Relaxed structures: amorphous Ti50Pb35Bi15 oxide

A learned potential made each cell by melting and quenching, and DFT then relaxed it at 0 K.

A cell of the glass, with its volume free (Bi6O63Pb14Ti20), relaxed in r2SCAN+rVV10:
103
Lattice="11.5869 0 0 0 11.5869 0 0 0 11.5869" pbc="T T T"
O 6.875 8.712 0.097
Pb 5.042 2.529 0.402
O 7.72 2.455 0.591
O 2.636 3.282 0.591
O 6.01 0.092 0.708
O 9.681 8.449 0.888
O 0.94 10.472 1.041
O 3.814 9.453 1.11
O 9.521 4.673 1.184
O 8.477 10.978 1.245
O 10.868 1.625 1.34
Ti 8.153 9.169 1.383
Bi 1.825 1.12 1.453
Ti 7.679 4.564 1.49
Ti 7.482 1.017 1.655
Ti 11.201 3.899 1.784
O 7.48 6.378 1.824
Ti 4.7 10.892 1.81
O 0.463 5.439 1.884
Bi 1.955 8.785 1.852
O 5.59 4.364 2.217
Pb 2.748 4.651 2.432
Pb 10.037 6.851 2.623
Pb 10.403 11.212 2.632
O 3.459 0.373 2.715
O 1.178 3.066 2.738
O 6.05 1.588 2.766
O 5.692 10.13 3.019
O 8.648 1.146 3.161
O 7.846 3.734 3.152
O 8.135 8.823 3.209
O 10.443 3.525 3.53
Ti 5.825 3.307 3.678
O 1.018 0.752 3.828
Pb 6.361 6.804 3.824
O 2.339 9.702 3.908
O 4.013 3.14 4.203
Ti 8.853 2.646 4.341
Ti 0.253 2.442 4.35
Ti 2.576 11.339 4.444
O 10.584 8.547 4.489
O 8.484 6.655 4.677
Bi 6.355 11.398 4.712
Ti 8.938 8.646 4.947
O 6.087 4.669 5.028
O 7.112 2.304 5.132
O 10.325 1.653 5.211
O 4.315 0.021 5.323
O 1.102 3.27 5.654
O 8.841 10.384 5.673
O 8.813 4.061 5.827
O 6.451 9.332 5.799
Bi 3.294 2.656 6.179
O 1.952 11.475 6.213
Pb 10.97 11.165 6.349
Ti 6.957 3.769 6.417
Ti 8.79 6.048 6.456
O 8.549 7.953 6.869
O 6.767 0.097 7.099
O 3.162 4.622 7.063
Ti 7.54 9.977 7.106
O 5.393 2.86 7.184
Bi 1.13 5.55 7.228
O 7.221 5.472 7.251
O 10.323 5.889 7.348
Pb 3.545 10.401 7.3
Pb 10.107 3.19 7.74
Pb 5.582 7.355 7.808
O 10.151 0.877 7.977
O 7.74 2.748 8.131
Ti 6.242 1.412 8.372
O 1.772 7.191 8.485
O 9.113 10.155 8.502
O 6.721 9.141 8.575
O 4.455 0.608 8.65
Pb 4.609 4.404 8.867
O 0.697 4.45 9.036
O 2.085 10.893 9.234
Ti 9.176 0.188 9.323
Pb 8.71 7.966 9.293
O 3.038 2.786 9.4
O 7.307 0.404 9.62
O 8.947 4.596 9.634
O 6.824 6.686 9.588
Ti 2.863 0.835 9.795
O 5.977 2.667 9.856
O 4.314 7.693 9.915
Ti 2.616 7.075 10.074
O 9.413 2.155 10.176
Ti 7.839 3.301 10.173
Pb 5.594 10.288 10.344
Pb 0.39 9.739 10.361
O 1.117 1.603 10.489
Ti 1.797 3.638 10.5
Pb 10.699 5.592 10.533
O 2.736 5.31 10.561
O 10.446 11.513 10.69
Ti 10.917 1.694 11.123
O 1.687 7.971 11.323
O 3.493 0.552 11.436
O 11.568 3.638 11.421
O 6.895 4.62 11.356
Bi 5.884 6.763 11.425

A cell of the glass, with its volume free (Bi6O63Pb14Ti20), relaxed in r2SCAN+rVV10:
103
Lattice="11.6215 0 0 0 11.6215 0 0 0 11.6215" pbc="T T T"
O 7.003 7.217 0.09
O 6.416 3.378 0.183
O 0.617 0.356 0.284
Ti 3.19 8.86 0.326
Pb 4.728 6.07 0.592
Ti 0.289 10.182 0.558
Pb 9.336 0.528 0.739
Ti 7.961 4 0.939
Pb 6.31 9.393 0.924
O 6.801 0.369 1.025
O 3.079 0.656 1.137
O 9.45 7.562 1.324
O 1.656 9.262 1.447
Bi 4.468 2.524 1.501
O 9.124 2.793 1.527
O 4.244 8.407 1.76
O 10.792 10.411 1.906
O 7.426 5.011 2.33
O 1.79 5.342 2.509
O 4.611 4.548 2.602
Ti 6.881 0.525 2.812
Pb 7.944 7.114 2.918
Bi 1.7 0.807 3.041
O 2.765 2.65 2.965
O 8.64 0.3 3.187
O 6.225 2.181 3.239
O 5.848 10.848 3.515
Ti 3.01 4.581 3.559
Pb 2.52 8.738 3.577
Bi 11.486 4.915 3.663
O 9.566 6.014 3.834
Pb 9.809 9.872 3.911
O 2.956 11.045 4.097
Bi 6.431 4.009 4.308
Pb 9.642 2.011 4.568
O 3.132 6.206 4.689
O 1.602 4.129 4.94
O 0.681 1.567 4.982
O 0.38 6.507 5.031
O 4.359 3.682 5.071
O 0.427 9.515 5.093
Bi 4.79 11.288 5.341
O 7.675 2.61 5.583
O 10.445 4.324 5.726
Ti 9.501 6.127 5.723
O 9.81 7.995 5.66
O 9.936 11.491 5.735
Pb 5.216 6.82 5.832
O 7.781 6.049 6.016
Ti 1.95 5.868 6.119
O 4.955 9.242 6.052
O 7.165 10.733 6.099
Ti 1.098 2.809 6.242
Ti 11.576 8.147 6.167
O 2.697 2.278 6.871
Ti 4.358 3.596 6.875
O 1.606 7.387 7.045
Ti 8.696 11.134 7.02
Pb 0.488 11.165 6.996
O 5.361 1.848 7.087
O 6.101 4.297 7.091
O 3.571 5.344 7.158
O 1.062 4.55 7.314
Ti 6.496 9.366 7.336
Ti 6.982 2.601 7.375
O 11.328 2.278 7.541
O 10.331 6.196 7.54
Ti 10.753 4.423 7.793
O 6.099 7.636 7.806
O 11.262 9.037 7.796
O 8.134 1.079 7.851
O 3.11 11.287 7.868
O 8.329 9.529 7.968
O 9.11 3.473 8.085
Pb 7.425 5.895 8.492
O 5.674 10.39 8.537
O 10.088 11.405 8.544
Ti 3.234 1.39 8.633
Ti 9.846 1.776 8.61
O 3.931 3.251 8.838
Bi 3.728 9.519 8.964
O 6.63 2.745 9.26
Pb 0.024 7.404 9.341
Pb 2.498 5.016 9.351
O 11.351 4.633 9.526
O 1.751 1.491 9.617
Ti 9.537 9.73 9.567
O 5.451 5.382 9.877
O 9.368 7.765 9.876
Pb 6.468 0.436 10.144
O 4.128 0.862 10.178
Ti 5.309 3.676 10.202
O 9.955 2.043 10.348
O 11.082 9.563 10.665
O 2.268 10.256 10.679
O 8.373 10.33 10.691
O 2.956 7.386 11.028
O 4.709 9.626 10.984
Ti 2.341 0.429 11.117
O 3.798 3.777 11.431
Ti 8.743 6.962 11.448
Pb 11.055 3.651 11.463
O 9.036 5.074 11.461

A cell of the glass, with its volume free (Bi6O63Pb14Ti20), relaxed in r2SCAN+rVV10:
103
Lattice="11.4374 0 0 0 11.4374 0 0 0 11.4374" pbc="T T T"
Ti 1.745 7.372 0.083
O 11.36 8.273 0.089
O 3.734 11.12 0.283
Ti 3.684 9.3 0.595
Ti 3.177 1.43 0.664
Pb 6.882 6.758 0.74
O 3.549 7.127 0.662
O 5.075 4.717 0.91
O 10.307 3.196 0.962
O 1.378 1.041 1.17
Ti 6.173 3.392 1.265
O 8.92 7.823 1.326
O 2.605 3.233 1.404
Ti 10.672 6.826 1.417
Pb 6.264 11.191 1.407
O 4.861 1.817 1.521
Ti 0.813 2.77 1.501
O 7.644 4.722 1.452
O 1.01 6.331 1.491
O 9.69 10.356 1.53
O 2.14 9.046 1.606
O 7.96 2.25 2.085
Ti 9.113 3.989 2.168
O 4.74 9.693 2.258
Pb 3.777 5.821 2.431
O 10.033 5.536 2.568
Bi 0.579 10.052 2.645
O 5.81 7.038 2.927
O 10.886 8.246 2.898
Ti 8.938 8.781 2.953
O 7.278 9.703 3.033
O 0.368 2.98 3.209
O 5.972 3.438 3.28
Ti 5.513 8.702 3.593
O 6.397 0.651 3.847
Pb 4.419 1.991 3.829
Ti 7.49 2.38 3.894
O 8.707 3.82 4.014
O 8.571 7.508 4.116
Pb 0.047 5.002 4.403
O 3.932 8.459 4.459
O 9.367 10.096 4.516
O 0.982 9.641 4.733
Ti 7.588 10.852 4.749
O 8.657 1.221 4.869
Pb 7.609 5.756 5.069
O 6.282 9.462 5.282
Pb 10.844 1.01 5.399
Pb 3.013 10.298 5.426
O 6.661 2.681 5.726
Bi 10.548 8.55 5.751
O 10.951 3.248 6.039
O 4.284 4.287 6.005
Bi 3.49 6.807 6.107
O 9.69 5.742 6.167
Pb 2.223 3.193 6.335
O 1.377 5.354 6.416
O 7.459 11.294 6.584
O 5.553 7.219 6.783
Ti 7.876 1.684 6.905
O 8.465 8.646 6.945
Ti 5.368 3.259 7
O 2.836 8.784 6.989
Ti 6.576 8.753 7.071
O 10.994 10.193 7.121
O 4.253 1.839 7.212
Ti 9.993 4.28 7.165
O 9.64 1.24 7.482
O 8.319 3.695 7.514
O 0.344 7.433 7.858
Ti 1.189 5.901 8.198
O 3.057 6.329 8.176
O 6.757 1.887 8.295
O 5.716 9.98 8.26
Bi 9.278 10.658 8.298
O 2.602 11.346 8.334
O 1.961 3.582 8.446
O 5.656 4.224 8.543
Bi 1.545 9.401 8.608
O 10.931 4.815 8.716
O 6.905 7.909 8.829
Bi 4.609 0.529 8.907
Pb 9.047 7.005 9.01
Pb 1.079 1.643 9.246
Pb 5.15 6.434 9.24
Ti 7.375 3.657 9.412
O 9.244 3.106 9.946
O 7.593 5.351 9.864
Ti 6.687 9.528 9.928
O 1.435 6.199 10.191
O 10.502 10.752 10.213
O 7.169 11.212 10.293
O 3.194 1.907 10.368
O 8.509 8.908 10.397
Pb 2.982 4.303 10.453
O 2.663 8.819 10.465
Ti 10.577 4.215 10.579
O 0.794 3.451 10.942
O 6.765 2.819 11
O 5.517 9.061 11.196
O 10.107 5.787 11.313
Pb 8.851 1.272 11.388
Ti 9.944 9.479 11.414

A cell of the glass, with its volume free (Bi6O63Pb14Ti20), relaxed in r2SCAN+rVV10:
103
Lattice="11.6108 0 0 0 11.6108 0 0 0 11.6108" pbc="T T T"
O 5.619 10.757 0.18
O 1.143 10.972 0.167
O 5.184 5.183 0.366
Ti 11.53 6.546 0.364
Ti 11.498 9.737 0.445
O 7.979 0.254 0.55
Bi 2.789 0.575 0.627
O 7.805 3.793 0.607
O 6.142 7.771 0.585
O 5.27 1.89 0.801
O 1.514 2.292 0.768
O 9.987 5.844 1.194
Ti 6.147 0.475 1.372
Ti 1.542 4.036 1.399
O 10.899 8.122 1.367
Bi 9.831 3.656 1.487
O 3.866 9.227 1.583
O 10.397 10.581 1.65
O 1.412 6.174 1.688
Bi 3.535 6.473 1.839
Pb 5.958 3.726 1.929
O 3.254 4.288 1.934
Ti 9.009 0.023 2.088
Pb 8.777 7.671 2.074
O 9.973 1.465 2.532
O 7.228 1.271 2.764
O 0.335 3.913 2.79
O 5.164 11.318 2.899
Ti 3.803 10.066 3.168
O 2.136 10.819 3.24
O 8.874 4.205 3.421
O 8.166 10.541 3.352
O 2.728 6.223 4.038
Pb 2.273 1.423 4.239
Bi 0.629 5.541 4.191
O 8.802 6.959 4.231
Ti 7.099 0.171 4.29
O 3.962 8.662 4.367
Pb 0.256 10.052 4.456
Pb 10.188 2.256 4.593
Ti 8.54 5.264 4.819
Pb 6.265 7.895 4.951
O 6.683 5.418 5.098
O 0.44 0.673 5.245
O 1.306 3.769 5.218
O 8.497 0.747 5.342
Ti 2.885 7.447 5.407
O 6.234 10.537 5.434
O 5.935 1.512 5.489
Pb 5.039 3.845 5.46
O 1.414 8.423 5.592
O 3.404 11.603 5.553
O 10.191 5.32 5.962
O 8.472 3.573 6.168
Ti 4.942 11.608 6.356
Pb 8.821 9.78 6.484
O 2.007 5.934 6.572
O 4.349 7.014 6.591
Ti 1.676 3.882 6.987
O 11.044 10.712 6.965
Bi 7.43 1.939 7.114
O 6.98 8.218 7.105
Ti 0.096 0.906 7.18
O 1.61 2.029 7.31
Ti 10.019 4.016 7.289
O 10.343 2.087 7.392
O 6.026 3.615 7.424
O 4.68 10.088 7.601
O 3.347 4.15 7.798
Pb 7.013 5.738 7.859
Pb 0.154 6.922 7.919
O 4.712 1.026 7.951
O 0.202 4.348 7.991
Ti 3.531 6.025 7.951
O 9.96 8.75 8.243
Ti 6.225 9.394 8.283
O 7.547 10.661 8.315
O 9.079 4.534 8.691
Bi 2.968 11.312 8.705
O 1.215 9.171 8.846
Ti 11.295 10.066 8.762
O 0.284 0.259 8.957
O 4.968 5.935 9.106
O 2.317 6.805 9.071
Pb 4.754 2.86 9.419
O 7.262 2.491 9.714
O 5.917 8.515 9.835
Pb 8.777 0.624 10.101
Pb 0.452 2.803 10.132
O 3.071 1.165 10.241
Pb 9.02 8.021 10.166
O 7.347 5.65 10.294
O 10.887 6.791 10.272
Ti 2.419 8.264 10.264
O 3.487 9.809 10.303
Ti 8.224 3.839 10.393
O 10.463 9.942 10.531
O 9.798 2.858 10.723
Ti 5.73 6.429 10.861
O 3.796 7.381 11.216
O 0.58 4.673 11.515
O 1.163 8.218 11.505
Ti 4.99 9.088 11.574

A cell of the glass, with its volume free (Bi6O63Pb14Ti20), relaxed in r2SCAN+rVV10:
103
Lattice="11.5895 0 0 0 11.5895 0 0 0 11.5895" pbc="T T T"
Ti 4.679 9.597 0.103
Ti 3.077 2.823 0.17
Pb 7.184 7.07 0.24
O 11.32 8.104 0.584
Ti 5.837 3.773 0.706
O 7.932 9.653 0.681
O 10.843 4.167 0.942
Pb 2.085 7.265 0.941
O 4.92 11.319 1.04
O 4.806 2.189 1.085
Ti 8.906 11.195 1.2
O 2.551 1.233 1.348
O 2.471 3.986 1.581
O 9.305 1.478 1.659
O 7.428 3.241 1.707
O 4.318 8.752 1.733
Pb 0.206 1.901 1.916
O 10.351 10.414 1.991
O 1.411 9.492 2.129
O 5.129 4.607 2.21
Ti 4.006 0.842 2.34
Ti 11.218 8.782 2.257
Pb 9.302 5.423 2.41
O 7.71 11.501 2.624
O 6.09 7.083 2.847
Ti 7.724 1.796 2.881
O 0.811 6.988 2.891
O 9.805 7.71 3.039
Ti 3.339 4.249 3.14
Pb 7.505 9.186 3.235
O 3.551 6.267 3.29
Ti 4.529 8.098 3.408
O 3.443 11.089 3.43
O 5.844 1.567 3.479
O 0.88 0.267 3.636
O 3.304 2.32 3.662
Ti 1.85 10.166 3.777
Ti 5.816 5.564 3.88
O 0.073 2.805 3.998
O 7.435 4.981 4.223
Ti 1.924 6.763 4.248
O 8.6 2.299 4.345
O 1.934 4.737 4.32
O 0.01 9.33 4.343
O 5.452 9.318 4.326
O 10.207 5.208 4.44
O 2.792 8.454 4.355
Pb 10.247 11.504 4.543
O 4.695 4.166 4.686
Ti 5.076 2.38 4.925
Ti 0.161 4.345 4.878
Bi 1.828 1.413 5.217
Bi 10.376 7.687 5.179
O 8.846 9.6 5.184
O 5.286 6.704 5.326
O 0.725 6.517 5.672
O 2.098 10.849 5.683
Bi 8.386 3.81 5.921
O 4.03 1.337 5.989
O 6.487 2.613 6.154
Pb 4.541 10.351 6.183
O 6.852 11.233 6.207
O 0.012 3.737 6.599
O 11.139 0.054 6.732
Ti 8.116 9.844 6.827
Ti 5.574 6.991 7.079
O 7.037 8.415 7.293
Ti 7.043 1.086 7.362
Bi 0.892 10.161 7.45
O 7.202 5.906 7.53
O 9.901 6.065 7.473
O 8.545 2.226 7.623
O 4.393 8.331 7.561
O 9.502 8.761 7.601
Bi 0.201 5.32 8
Ti 8.512 7.153 8.063
O 8.357 11.284 8.152
Pb 3.412 1.854 8.305
O 4.693 5.824 8.252
O 2.093 0.002 8.495
O 5.662 1.169 8.482
Pb 10.255 1.085 8.596
Pb 6.069 4.198 9.054
Pb 3.594 7.42 9.429
O 10.868 4.163 9.55
O 11.518 10.11 9.542
O 8.536 7.34 9.848
Pb 11.044 7.972 9.988
Bi 7.83 10.07 10.091
O 5.838 10.775 10.443
O 3.684 1.298 10.503
O 1.105 5.904 10.794
O 5.42 8.077 10.813
Pb 1.518 11.29 10.78
O 1.468 2.885 10.853
O 3.087 9.598 10.934
O 8.87 0.166 10.963
O 6.59 2.201 10.964
O 4.305 3.995 11.023
Ti 5.353 0.896 11.102
Ti 0.306 4.337 11.056
O 6.811 4.919 11.154
Pb 8.813 2.764 11.35

A cell of the glass, with its volume free (Bi6O63Pb14Ti20), relaxed in r2SCAN+rVV10:
103
Lattice="11.5767 0 0 0 11.5767 0 0 0 11.5767" pbc="T T T"
O 11.448 1.992 0.035
O 7.01 5.452 0.082
O 1.723 9.036 0.561
Bi 8.008 3.355 0.676
O 10.687 8.033 0.925
Bi 5.728 7.12 1.029
O 7.744 9.716 1.033
O 7.889 1.221 1.342
Ti 11.501 9.506 1.256
Ti 6.1 10.611 1.304
O 1.277 0.21 1.648
O 4.909 9.32 1.607
O 10.033 10.689 1.701
O 5.188 0.601 1.818
O 10.757 4.038 1.947
O 1.932 4.984 1.855
O 4.744 5.285 1.926
Pb 9.366 6.485 2.136
O 6.663 3.24 2.325
Pb 10.929 1.619 2.525
Bi 2.917 9.645 2.511
Ti 8.624 10.023 2.754
Ti 6.701 1.302 2.851
Ti 0.581 4.592 3.039
Ti 3.255 5.75 3.003
O 3.126 7.545 3.047
O 6.949 10.869 3.101
O 0.359 9.39 3.243
O 7.089 6.024 3.278
Ti 6.039 4.659 3.415
O 8.864 8.347 3.374
Pb 2.887 1.689 3.504
O 11.07 6.162 3.597
O 0.892 2.941 3.708
O 5.375 1.907 4.093
O 9.553 10.918 4.191
O 7.912 1.365 4.285
O 1.183 0.276 4.422
O 4.434 5.001 4.366
O 1.917 5.43 4.389
Bi 0.768 7.54 4.635
O 3.44 10.243 4.592
Ti 11.421 10.789 4.806
O 6.941 3.893 5.029
Pb 9.42 3.466 5.314
Pb 8.583 7.602 5.549
Ti 6.371 2.079 5.585
O 3.346 1.146 5.71
Ti 8.621 0.166 5.783
Pb 5.55 9.841 5.87
O 10.539 0.517 6
O 10.723 7.765 6.011
Ti 2.465 10.984 5.952
O 0.856 9.908 6.05
O 8.232 9.864 6.108
O 6.517 0.284 6.249
Pb 3.233 5.468 6.355
O 8.223 2.039 6.579
O 8.861 5.15 6.713
Pb 6.507 5.189 6.822
O 5.172 2.77 6.885
O 1.074 5.972 7.029
O 2.359 3.513 7.223
O 3.604 10.232 7.211
Ti 3.473 1.956 7.335
O 10.87 3.334 7.323
O 1.9 0.508 7.669
Ti 0.685 4.329 7.893
O 8.917 11.504 7.914
Pb 11.121 1.083 8.093
Bi 0.007 7.639 8.103
O 6.38 9.5 8.066
Ti 8.301 9.807 8.056
O 9.404 8.367 8.32
O 7.323 3.798 8.438
Ti 9.16 4.76 8.516
Pb 6.947 1.508 8.558
O 4.241 1.036 8.739
O 10.811 5.653 8.831
Ti 2.843 10.86 8.899
O 7.987 5.981 9.218
O 1.652 9.574 9.256
O 4.948 5.17 9.442
O 1.108 3.7 9.535
O 1.838 6.945 9.863
O 4.054 9.561 9.88
Ti 5.943 9.583 9.868
O 7.964 9.923 9.923
O 9.498 3.563 10.023
Ti 6.557 4.757 9.965
O 2.439 0.325 10.52
Pb 8.674 7.758 10.55
O 6.314 8.004 10.602
Ti 2.586 8.405 10.599
O 6.493 2.986 10.797
Pb 3.095 5.225 10.85
O 5.886 11.144 11.034
Bi 11.265 4.09 11.106
Pb 4.524 1.482 11.169
O 11.369 10.634 11.161
Pb 9.043 11.49 11.264
Ti 0.916 0.438 11.5
O 3.84 7.246 11.541
